Relaxed structures from a DFT study of these cases:
- a Ga vacancy with added H near the interface of amorphous HfO2 on amorphous InGa3Zn2O8
- a Ga vacancy near the interface of amorphous HfO2 on amorphous InGa3Zn2O8

They can include metastable forms and reference structures, such as a clean host or a free molecule. Learned potentials proposed many of the starting structures, and made any amorphous part.

A periodic cell (Ga29HHf40In10O160Zn20, charge -2), relaxed in r2SCAN:
260
Lattice="11 0 0 0 11 0 0 0 25.96" pbc="T T T"
O 6.331 8.443 0.078
O 1.243 1.3 0.248
Ga 1.857 9.274 0.466
Ga 0.824 4.41 0.636
O 4.49 5.819 0.581
O 4.307 10.988 0.635
O 0.607 7.933 0.764
O 3.517 8.453 0.847
In 9.274 2.509 0.934
Zn 4.686 1.927 0.999
O 10.361 5.677 0.969
O 7.781 10.056 1.432
In 9.88 9.839 1.718
O 1.962 5.449 1.752
O 7.139 5.754 1.799
Zn 7.094 7.943 1.834
Zn 7.088 0.795 1.913
O 1.13 10.251 1.87
O 10.168 0.972 2.147
Ga 1.192 1.29 2.075
O 6.229 2.494 2.069
Ga 4.483 9.737 2.068
Ga 0.626 6.705 2.233
O 9.053 7.688 2.207
O 3.152 1.973 2.304
O 0.708 3.239 2.255
In 3.607 6.701 2.336
Ga 8.931 5.62 2.5
O 8.91 3.728 2.567
Zn 6.087 4.308 2.729
Zn 2.77 3.792 2.766
O 5.255 8.032 2.839
O 1.839 7.74 3.121
O 5.672 10.925 3.096
O 4.323 4.917 3.424
O 3.327 10.048 3.484
O 10.652 5.817 3.559
Ga 1.534 9.513 3.623
Zn 3.978 0.902 3.701
O 10.363 9.578 3.835
Ga 0.244 4.097 3.897
O 1.221 0.821 4.033
O 8.143 0.902 4.021
Zn 8.131 2.849 4.086
O 8.233 6.005 4.282
In 10.159 0.674 4.413
In 9.13 7.897 4.398
O 7.199 8.83 4.519
Ga 6.894 10.623 4.454
O 1.98 4.183 4.607
Ga 5.486 7.909 4.7
O 6.577 3.728 4.806
O 10.174 2.946 4.949
O 3.573 6.967 4.974
Ga 3.488 5.136 5.163
O 1.571 9.297 5.498
O 4.006 1.323 5.607
Ga 7.249 5.254 5.61
O 6.041 6.588 5.843
In 1.853 0.975 6.003
O 6.402 0.121 6.104
Zn 5.251 2.832 6.076
Ga 2.889 8.217 6.142
O 4.688 8.93 6.227
O 9.767 7.855 6.352
O 10.708 0.233 6.52
O 4.197 4.427 6.704
Zn 0.032 9.247 6.709
Ga 10.566 3.328 6.77
Ga 4.643 10.794 6.765
O 10.831 5.113 6.94
O 1.216 2.558 7.157
O 8.173 5.026 7.194
O 2.844 10.742 7.336
Zn 5.872 7.628 7.44
O 6.456 2.435 7.497
Ga 9.363 6.442 7.489
O 2.183 7.587 7.716
Ga 7.051 0.663 7.816
O 9.385 2.341 7.774
Zn 1.106 5.909 8.085
O 8.458 10.441 8.141
Ga 9.971 0.604 8.296
O 7.631 7.485 8.351
O 5.419 10.944 8.45
Ga 4.361 4.71 8.601
O 4.698 6.738 8.723
O 0.419 9.757 8.669
In 7.815 3.517 8.77
Zn 1.941 2.473 8.863
O 10.507 6.784 8.894
Ga 2.249 10.229 8.973
O 3.816 2.966 9.113
Zn 5.338 1.819 9.342
Ga 7.97 9.063 9.29
O 6.078 4.628 9.432
O 2.567 5.516 9.419
Ga 3.064 7.436 9.42
O 7.327 1.504 9.617
O 3.602 9.216 9.684
Ga 10.965 8.304 9.779
O 2.022 0.721 9.972
In 6.375 6.627 10.123
O 9.955 0.876 10.155
O 6.441 8.906 10.277
O 8.898 3.853 10.543
O 9.322 8.728 10.539
O 1.389 3.096 10.599
O 1.541 7.865 10.622
H 8.784 5.52 10.71
Ga 5.003 10.047 10.684
O 4.914 0.876 10.995
Ga 8.26 0.999 11.107
Ga 1.959 4.861 11.107
O 8.207 6.206 11.149
Zn 0.564 0.336 11.197
In 3.253 2.039 11.345
O 0.25 5.256 11.585
In 10.542 3.211 11.67
O 3.546 4.109 11.73
O 5.08 6.78 11.758
Ga 8.983 7.663 12.053
O 0.303 9.722 12.172
Zn 7.937 4.038 12.3
O 8.004 10.638 12.342
O 4.728 9.559 12.445
O 7.753 2.101 12.515
Ga 4.727 5.196 12.532
Ga 1.199 8.13 12.523
O 10.74 1.377 12.72
O 2.601 0.879 12.937
O 2.186 6.482 12.923
O 6.261 4.369 13.036
O 10.514 7.324 13.036
Zn 5.849 8.159 13.087
Zn 9.829 10.451 13.152
O 7.721 7.79 13.337
O 1.182 3.61 13.4
O 9.513 4.313 13.569
Zn 3.461 10.227 13.636
Hf 0.324 5.449 13.687
Hf 7.249 0.832 14.058
Hf 1.272 1.78 14.144
O 2.063 8.689 14.179
O 4.271 5.259 14.406
O 5.493 2.072 14.673
Zn 8.4 6.762 14.797
Hf 3.175 6.964 14.752
O 8.771 10.685 14.807
O 4.963 7.973 14.89
Hf 5.758 4.054 15.006
O 0.488 0.031 15.215
O 8.212 2.173 15.322
O 1.628 5.677 15.327
O 5.976 10.648 15.308
O 10.849 2.449 15.537
O 7.374 5.136 15.499
O 10.093 5.881 15.482
O 2.72 2.318 15.551
O 3.256 10.564 15.552
Hf 9.262 3.958 15.743
Hf 9.75 0.846 16.105
Hf 4.494 1.022 16.122
Hf 1.477 9.534 16.142
O 7.784 7.807 16.29
Hf 6.062 8.902 16.461
O 2.612 7.69 16.629
O 10.903 8.121 16.672
O 5.439 4.002 17.002
Hf 0.666 6.251 17.023
O 10.971 4.16 17.098
Hf 1.767 3.054 17.182
O 5.358 7.202 17.538
O 10.08 10.4 17.523
O 5.867 1.23 17.616
O 8.448 4.337 17.587
Hf 9.083 8.526 17.75
Hf 6.825 5.7 17.759
O 9.384 1.857 17.901
O 3.45 1.984 17.934
O 7.45 9.77 17.881
O 2.131 10.108 17.893
O 2.195 4.887 18.002
O 4.894 9.726 17.994
Hf 3.596 8.119 18.447
O 0.944 1.749 18.456
O 8.184 6.883 18.716
Hf 5.261 2.907 18.778
Hf 9.967 3.676 18.874
O 10.697 5.814 18.87
O 1.585 7.557 18.991
Hf 6.358 10.976 19.239
Hf 10.01 0.442 19.252
Hf 2.626 0.522 19.315
O 6.022 4.855 19.369
O 10.075 8.477 19.542
O 3.771 6.537 19.727
O 6.878 2.135 19.792
Hf 1.715 5.658 19.903
O 4.583 0.942 19.992
O 3.169 9.47 20.107
O 0.671 3.9 20.228
O 8.76 4.552 20.2
O 0.723 10.834 20.177
O 8.317 10.823 20.152
O 4.186 3.475 20.42
Hf 9.419 6.51 20.429
O 9.769 2.122 20.478
Hf 0.918 8.801 20.537
O 6.111 9.762 20.972
O 2.309 1.681 21.077
Hf 4.694 5.353 21.188
O 0.353 6.8 21.25
Hf 7.597 3.266 21.307
O 8.037 7.695 21.33
Hf 0.489 2.325 21.506
O 2.577 5.544 21.723
Hf 8.08 9.625 21.84
Hf 4.312 9.045 21.856
O 10.267 9.474 21.924
Hf 4.167 2.032 21.97
O 6.597 4.896 21.957
O 5.287 7.189 22.044
O 2.233 8.409 22.147
O 9.081 5.654 22.44
O 6.174 2.128 22.473
O 4.125 10.966 22.476
O 4.213 4.019 22.898
O 8.572 2.866 23.031
Hf 7.257 6.641 22.956
O 0.361 3.522 23.057
Hf 1.564 6.705 23.081
O 0.424 0.929 23.195
O 8.693 10.737 23.506
O 7.295 8.647 23.573
Hf 10.691 10.12 23.739
O 3.191 1.746 23.931
O 0.251 8.147 23.943
Hf 9.62 4.417 23.968
O 4.333 8.969 23.973
O 3.135 6.429 24.31
Hf 6.982 2.164 24.393
O 0.217 5.744 24.425
O 5.861 5.947 24.45
Hf 3.88 10.874 24.53
O 6.038 0.271 24.584
Hf 1.314 2.226 24.572
Hf 4.079 4.54 24.804
O 8.507 6.32 24.78
O 1.917 10.122 24.818
Hf 7.523 10.007 25.204
O 8.077 3.749 25.342
Hf 4.718 7.481 25.279
O 5.355 3.006 25.355
Hf 10.21 7.241 25.406
O 10.661 3.303 25.542
O 2.288 3.879 25.469
O 9.621 9.37 25.527
O 8.09 1.115 25.819
Zn 7.077 5.333 25.908

A periodic cell (Ga29HHf40In10O160Zn20, charge -2), relaxed in r2SCAN:
260
Lattice="11 0 0 0 11 0 0 0 25.96" pbc="T T T"
O 6.358 8.435 0.083
O 1.236 1.286 0.243
Ga 1.877 9.272 0.479
Ga 0.842 4.409 0.63
O 4.509 5.812 0.585
O 4.317 10.98 0.635
O 0.622 7.933 0.766
In 9.296 2.507 0.943
O 3.538 8.448 0.852
Zn 4.702 1.917 1.002
O 10.381 5.677 0.969
O 7.8 10.056 1.435
O 1.98 5.441 1.75
In 9.896 9.825 1.735
O 7.159 5.756 1.812
Zn 7.109 0.797 1.915
Zn 7.116 7.951 1.856
O 1.147 10.245 1.886
Ga 1.201 1.279 2.076
O 6.246 2.494 2.064
Ga 4.498 9.732 2.076
O 10.18 0.964 2.159
O 0.718 3.231 2.245
Ga 0.645 6.701 2.232
O 9.074 7.689 2.233
O 3.158 1.962 2.295
In 3.628 6.692 2.346
Ga 8.949 5.629 2.517
O 8.933 3.731 2.576
Zn 6.109 4.306 2.744
Zn 2.784 3.782 2.76
O 5.272 8.029 2.851
O 1.863 7.737 3.11
O 5.686 10.926 3.087
O 4.33 4.901 3.425
O 3.344 10.044 3.495
O 10.678 5.815 3.562
Ga 1.554 9.502 3.642
Zn 3.983 0.899 3.699
Ga 0.254 4.088 3.884
O 10.374 9.575 3.855
O 1.232 0.825 4.048
O 8.156 0.908 4.037
Zn 8.155 2.857 4.106
O 8.266 6.01 4.305
In 10.171 0.67 4.429
In 9.158 7.896 4.447
Ga 6.907 10.62 4.448
O 7.219 8.828 4.516
O 1.988 4.157 4.609
Ga 5.5 7.913 4.717
O 6.596 3.758 4.793
O 10.187 2.965 4.963
O 3.589 6.953 4.97
Ga 3.489 5.126 5.163
O 1.565 9.233 5.501
O 3.997 1.352 5.595
Ga 7.273 5.266 5.631
O 6.066 6.603 5.864
In 1.857 1.071 6.014
O 6.37 0.104 6.084
Zn 5.247 2.857 6.055
Ga 2.895 8.184 6.154
O 4.681 8.921 6.238
O 9.79 7.86 6.415
O 10.722 0.255 6.534
O 4.196 4.444 6.713
Zn 0.052 9.268 6.727
Ga 4.613 10.795 6.741
Ga 10.556 3.379 6.784
O 10.827 5.154 7.015
O 1.205 2.616 7.193
O 8.181 5.052 7.227
O 2.811 10.758 7.306
O 6.479 2.453 7.423
Zn 5.899 7.629 7.472
Ga 9.345 6.487 7.594
O 2.214 7.558 7.74
Ga 7.012 0.677 7.789
O 9.367 2.373 7.75
Zn 1.129 5.923 8.139
O 8.43 10.461 8.119
Ga 9.934 0.642 8.278
O 7.666 7.518 8.373
O 5.37 10.974 8.425
Ga 4.375 4.726 8.618
O 0.44 9.737 8.678
In 7.794 3.525 8.752
O 4.728 6.741 8.756
Zn 1.925 2.542 8.904
O 10.517 6.749 9.034
Ga 2.253 10.265 8.964
O 3.81 2.99 9.107
Zn 5.296 1.819 9.339
Ga 7.951 9.121 9.32
O 6.083 4.611 9.444
O 2.587 5.546 9.514
Ga 3.091 7.448 9.451
O 7.25 1.514 9.565
O 3.579 9.24 9.707
Ga 10.943 8.361 9.829
O 2.003 0.757 9.969
O 9.954 0.846 10.119
In 6.418 6.607 10.167
O 6.405 8.912 10.262
O 8.858 3.376 10.604
O 1.529 7.858 10.637
O 9.271 8.699 10.569
O 1.444 3.172 10.659
H 10.693 5.74 10.702
Ga 5 10.058 10.703
O 4.884 0.878 11.005
Ga 8.245 1.32 11.087
Zn 0.538 0.303 11.167
O 8.149 6.059 11.168
Ga 2.056 4.931 11.259
In 3.239 2.035 11.373
O 0.145 5.25 11.417
In 10.583 3.135 11.683
O 3.625 4.07 11.794
O 5.017 6.795 11.767
Ga 8.873 7.508 11.999
O 0.245 9.688 12.133
Zn 7.953 4.256 12.179
O 7.939 10.831 12.226
Ga 1.156 8.109 12.494
O 4.728 9.578 12.468
O 7.577 2.256 12.583
Ga 4.779 5.202 12.567
O 10.722 1.32 12.708
O 2.108 6.337 12.813
O 2.544 0.895 12.964
O 10.477 7.26 12.964
Zn 9.685 10.42 12.986
O 6.332 4.502 13.136
Zn 5.835 8.156 13.086
O 1.088 3.658 13.294
O 7.722 7.861 13.363
O 9.474 4.365 13.575
Zn 3.423 10.245 13.612
Hf 0.218 5.474 13.742
Hf 7.175 0.891 13.986
O 2.046 8.618 14.11
Hf 1.202 1.798 14.164
O 4.236 5.225 14.44
O 5.377 2.064 14.675
Hf 3.166 6.943 14.731
O 8.718 10.729 14.707
Zn 8.333 6.753 14.797
O 4.943 7.944 14.895
Hf 5.748 4.028 15.026
O 0.475 0.066 15.252
O 1.576 5.706 15.292
O 5.94 10.643 15.318
O 8.069 2.201 15.354
O 10.655 2.449 15.377
O 10.059 5.877 15.515
O 3.209 10.55 15.526
O 2.603 2.349 15.585
O 7.336 5.166 15.576
Hf 9.199 3.941 15.742
Hf 9.667 0.833 16.051
Hf 4.503 0.959 16.145
Hf 1.459 9.538 16.14
O 7.788 7.827 16.289
Hf 6.053 8.9 16.455
O 2.619 7.676 16.6
O 10.908 8.111 16.676
O 5.43 3.999 17.028
Hf 0.668 6.243 17.035
O 0.012 4.093 17.066
Hf 1.834 3.066 17.282
O 10.037 10.391 17.489
O 5.896 1.221 17.62
O 8.46 4.327 17.612
O 5.366 7.209 17.559
Hf 6.827 5.692 17.764
Hf 9.078 8.517 17.755
O 9.4 1.854 17.871
O 7.424 9.744 17.899
O 4.848 9.753 17.937
O 2.102 10.086 17.891
O 3.48 1.944 17.95
O 2.229 4.934 17.994
Hf 3.598 8.109 18.434
O 0.957 1.716 18.481
O 8.192 6.868 18.718
Hf 5.291 2.89 18.79
Hf 9.986 3.659 18.858
O 10.707 5.785 18.855
O 1.594 7.545 18.982
Hf 10.052 0.444 19.214
Hf 2.653 0.483 19.331
Hf 6.393 10.981 19.253
O 6.046 4.834 19.389
O 10.091 8.455 19.538
O 3.784 6.537 19.738
O 6.909 2.12 19.798
Hf 1.737 5.659 19.916
O 4.613 0.93 20.003
O 3.194 9.46 20.096
O 8.36 10.814 20.139
O 0.725 3.876 20.194
O 8.797 4.534 20.211
O 0.74 10.81 20.179
O 4.195 3.462 20.419
Hf 9.431 6.495 20.428
O 9.8 2.111 20.46
Hf 0.923 8.787 20.538
O 6.138 9.754 20.968
O 2.333 1.652 21.075
Hf 4.716 5.341 21.191
O 0.37 6.778 21.244
Hf 7.618 3.264 21.313
O 8.057 7.686 21.329
Hf 0.513 2.312 21.494
O 2.597 5.532 21.731
Hf 8.112 9.618 21.834
Hf 4.337 9.03 21.856
O 10.291 9.451 21.929
Hf 4.188 2.019 21.976
O 6.617 4.888 21.966
O 5.309 7.179 22.044
O 2.255 8.395 22.136
O 9.099 5.651 22.442
O 6.194 2.119 22.474
O 4.148 10.952 22.477
O 4.236 4.01 22.9
O 8.592 2.859 23.032
O 0.377 3.511 23.044
Hf 7.277 6.638 22.962
Hf 1.589 6.696 23.089
O 0.447 0.917 23.187
O 8.72 10.728 23.503
O 7.32 8.644 23.571
Hf 10.715 10.111 23.743
O 3.206 1.73 23.931
O 0.278 8.139 23.945
Hf 9.638 4.41 23.969
O 4.356 8.955 23.972
O 3.156 6.423 24.314
Hf 7.001 2.159 24.399
O 0.239 5.734 24.425
O 5.882 5.942 24.457
Hf 3.9 10.861 24.532
O 6.059 0.264 24.589
Hf 1.328 2.217 24.569
Hf 4.1 4.534 24.808
O 8.528 6.315 24.782
O 1.938 10.112 24.824
Hf 7.547 10.002 25.206
O 8.094 3.746 25.343
Hf 4.742 7.476 25.291
O 5.37 2.996 25.354
Hf 10.232 7.235 25.407
O 10.678 3.3 25.538
O 2.307 3.867 25.466
O 9.643 9.363 25.529
O 8.116 1.113 25.817
Zn 7.101 5.333 25.92

A periodic cell (Ga29HHf40In10O160Zn20, charge -2), relaxed in r2SCAN:
260
Lattice="11 0 0 0 11 0 0 0 25.96" pbc="T T T"
O 6.361 8.425 0.084
O 1.22 1.275 0.235
Ga 1.878 9.269 0.48
Ga 0.843 4.417 0.613
O 4.516 5.807 0.586
O 4.314 10.977 0.638
O 0.616 7.938 0.77
In 9.305 2.508 0.947
O 3.541 8.444 0.852
Zn 4.699 1.916 0.994
O 10.38 5.678 0.972
O 7.801 10.041 1.44
O 1.98 5.441 1.741
In 9.897 9.819 1.736
O 7.162 5.752 1.817
Zn 7.105 0.793 1.887
Zn 7.123 7.957 1.861
O 1.152 10.244 1.892
Ga 1.197 1.275 2.068
O 6.239 2.487 2.07
Ga 4.497 9.726 2.076
O 10.18 0.959 2.164
O 0.716 3.228 2.233
Ga 0.648 6.7 2.231
O 9.077 7.683 2.247
O 3.15 1.958 2.284
In 3.633 6.688 2.342
Ga 8.95 5.636 2.524
O 8.95 3.735 2.584
Zn 2.773 3.779 2.745
Zn 6.103 4.303 2.729
O 5.278 8.027 2.854
O 1.873 7.735 3.1
O 5.691 10.921 3.075
O 4.322 4.888 3.414
O 3.349 10.042 3.504
O 10.685 5.819 3.568
Ga 1.558 9.497 3.642
Zn 3.992 0.9 3.681
Ga 0.241 4.08 3.865
O 10.37 9.571 3.857
O 1.228 0.829 4.05
O 8.163 0.909 4.045
Zn 8.15 2.854 4.098
O 8.28 6.012 4.323
In 10.173 0.66 4.438
Ga 6.915 10.617 4.432
In 9.177 7.894 4.468
O 7.235 8.826 4.519
O 1.977 4.151 4.605
Ga 5.513 7.915 4.717
O 6.592 3.763 4.775
O 10.184 2.98 4.974
O 3.597 6.94 4.959
Ga 3.485 5.114 5.147
O 1.541 9.186 5.487
O 3.992 1.374 5.571
Ga 7.261 5.263 5.625
O 6.074 6.612 5.873
In 1.86 1.135 5.997
Zn 5.252 2.859 6.035
O 6.354 0.107 6.058
Ga 2.902 8.18 6.129
O 4.681 8.919 6.227
O 10.732 0.25 6.545
O 9.815 7.849 6.452
O 4.195 4.44 6.698
Ga 4.598 10.802 6.703
Ga 10.534 3.401 6.791
Zn 0.083 9.262 6.771
O 10.764 5.177 7.113
O 1.203 2.673 7.176
O 8.156 5.042 7.228
O 2.79 10.756 7.247
O 6.484 2.451 7.397
Zn 5.886 7.629 7.485
Ga 9.278 6.502 7.604
O 9.355 2.378 7.744
O 2.223 7.572 7.726
Ga 6.988 0.67 7.772
Zn 1.167 5.956 8.058
O 8.403 10.443 8.089
Ga 9.901 0.642 8.252
O 7.678 7.504 8.374
O 5.333 10.992 8.392
Ga 4.364 4.719 8.601
O 0.481 9.712 8.705
In 7.772 3.511 8.752
O 4.72 6.74 8.763
Zn 1.919 2.521 8.886
Ga 2.288 10.271 8.924
O 3.801 2.988 9.11
O 10.512 6.821 9.113
Zn 5.276 1.806 9.333
Ga 7.946 9.122 9.322
O 6.07 4.609 9.432
O 2.574 5.509 9.415
O 7.231 1.501 9.547
Ga 3.088 7.447 9.457
O 3.585 9.244 9.701
O 2.057 0.76 9.927
H 10.396 6.208 9.874
O 9.927 0.758 10.084
Ga 0.005 8.615 10.116
In 6.401 6.597 10.186
O 6.375 8.907 10.216
O 1.375 3.095 10.641
O 8.853 3.315 10.602
O 9.214 8.648 10.589
O 1.584 7.781 10.661
Ga 4.993 10.058 10.72
O 4.88 0.882 11.008
Zn 0.573 0.455 11.124
Ga 8.257 1.351 11.062
Ga 1.952 4.874 11.104
O 8.162 6.012 11.124
In 3.241 2.055 11.379
O 0.217 5.293 11.521
In 10.553 3.254 11.78
O 3.524 4.122 11.759
O 4.992 6.817 11.756
O 0.274 9.646 11.878
Ga 8.903 7.42 12.016
Zn 7.902 4.243 12.169
O 7.94 10.844 12.177
Ga 1.221 8.101 12.535
O 4.759 9.598 12.491
O 7.569 2.26 12.588
Ga 4.673 5.24 12.57
O 10.729 1.32 12.678
O 2.537 0.874 12.941
O 2.176 6.446 12.948
Zn 9.706 10.449 12.877
O 10.502 7.329 13.01
O 6.239 4.483 13.059
Zn 5.839 8.143 13.094
O 7.716 7.792 13.343
O 1.117 3.615 13.399
O 9.484 4.368 13.543
Zn 3.449 10.251 13.646
Hf 0.302 5.478 13.708
Hf 7.176 0.874 13.962
Hf 1.218 1.765 14.185
O 2.03 8.706 14.153
O 4.241 5.251 14.461
O 8.745 10.719 14.641
O 5.374 2.062 14.651
Zn 8.38 6.758 14.805
Hf 3.168 6.968 14.768
O 4.949 7.975 14.897
Hf 5.757 4.029 14.987
O 0.459 0.044 15.238
O 8.066 2.179 15.342
O 1.609 5.691 15.326
O 5.951 10.651 15.328
O 10.641 2.415 15.371
O 7.352 5.146 15.521
O 10.081 5.864 15.493
O 2.614 2.33 15.599
O 3.214 10.574 15.559
Hf 9.214 3.931 15.708
Hf 9.646 0.812 16.035
Hf 4.509 0.984 16.142
Hf 1.441 9.546 16.166
O 7.78 7.803 16.299
Hf 6.056 8.903 16.463
O 2.602 7.705 16.626
O 10.896 8.1 16.68
O 5.443 3.988 17
Hf 0.655 6.23 17.023
O 0.014 4.079 17.055
Hf 1.842 3.071 17.289
O 5.356 7.203 17.545
O 10.062 10.382 17.483
O 5.898 1.222 17.625
O 8.467 4.33 17.581
Hf 6.828 5.693 17.736
Hf 9.081 8.51 17.759
O 9.394 1.841 17.867
O 7.445 9.758 17.884
O 2.112 10.097 17.91
O 3.487 1.957 17.963
O 2.226 4.935 18.007
O 4.875 9.741 17.974
Hf 3.596 8.117 18.446
O 0.959 1.727 18.49
O 8.188 6.864 18.717
Hf 5.302 2.899 18.781
Hf 9.978 3.651 18.842
O 10.704 5.782 18.851
O 1.593 7.556 19.004
Hf 10.048 0.44 19.209
Hf 2.656 0.491 19.341
Hf 6.391 10.977 19.251
O 6.038 4.849 19.361
O 10.086 8.455 19.543
O 3.784 6.543 19.742
O 6.911 2.124 19.8
Hf 1.729 5.664 19.917
O 4.617 0.927 20.012
O 3.194 9.466 20.112
O 8.359 10.81 20.14
O 0.711 3.881 20.198
O 8.787 4.529 20.193
O 0.736 10.818 20.187
O 4.21 3.461 20.418
Hf 9.428 6.486 20.422
O 9.791 2.11 20.457
Hf 0.92 8.791 20.548
O 6.141 9.749 20.973
O 2.336 1.662 21.083
Hf 4.717 5.34 21.181
Hf 7.631 3.255 21.315
O 0.363 6.777 21.251
O 8.062 7.681 21.332
Hf 0.51 2.312 21.487
O 2.597 5.528 21.73
Hf 8.113 9.614 21.835
Hf 4.34 9.028 21.858
O 10.288 9.451 21.935
Hf 4.196 2.017 21.974
O 6.619 4.883 21.951
O 5.313 7.173 22.048
O 2.255 8.391 22.144
O 9.095 5.632 22.436
O 6.201 2.115 22.48
O 4.152 10.949 22.481
O 4.238 4.006 22.897
O 8.597 2.848 23.041
O 0.376 3.506 23.044
Hf 7.276 6.629 22.956
Hf 1.589 6.692 23.087
O 0.447 0.913 23.185
O 8.716 10.727 23.509
O 7.321 8.636 23.573
Hf 10.714 10.11 23.747
O 3.21 1.727 23.935
O 0.276 8.134 23.947
Hf 9.639 4.404 23.969
O 4.358 8.951 23.975
O 3.157 6.417 24.316
Hf 7.006 2.152 24.402
O 0.243 5.728 24.433
O 5.885 5.934 24.456
Hf 3.901 10.857 24.532
O 6.061 0.258 24.597
Hf 1.329 2.211 24.564
Hf 4.103 4.528 24.802
O 8.531 6.31 24.777
O 1.94 10.106 24.825
Hf 7.546 9.989 25.205
O 8.095 3.742 25.349
Hf 4.745 7.469 25.288
O 5.374 2.992 25.355
Hf 10.231 7.232 25.406
O 10.679 3.299 25.536
O 2.31 3.86 25.463
O 9.641 9.359 25.532
O 8.11 1.109 25.838
Zn 7.105 5.332 25.922
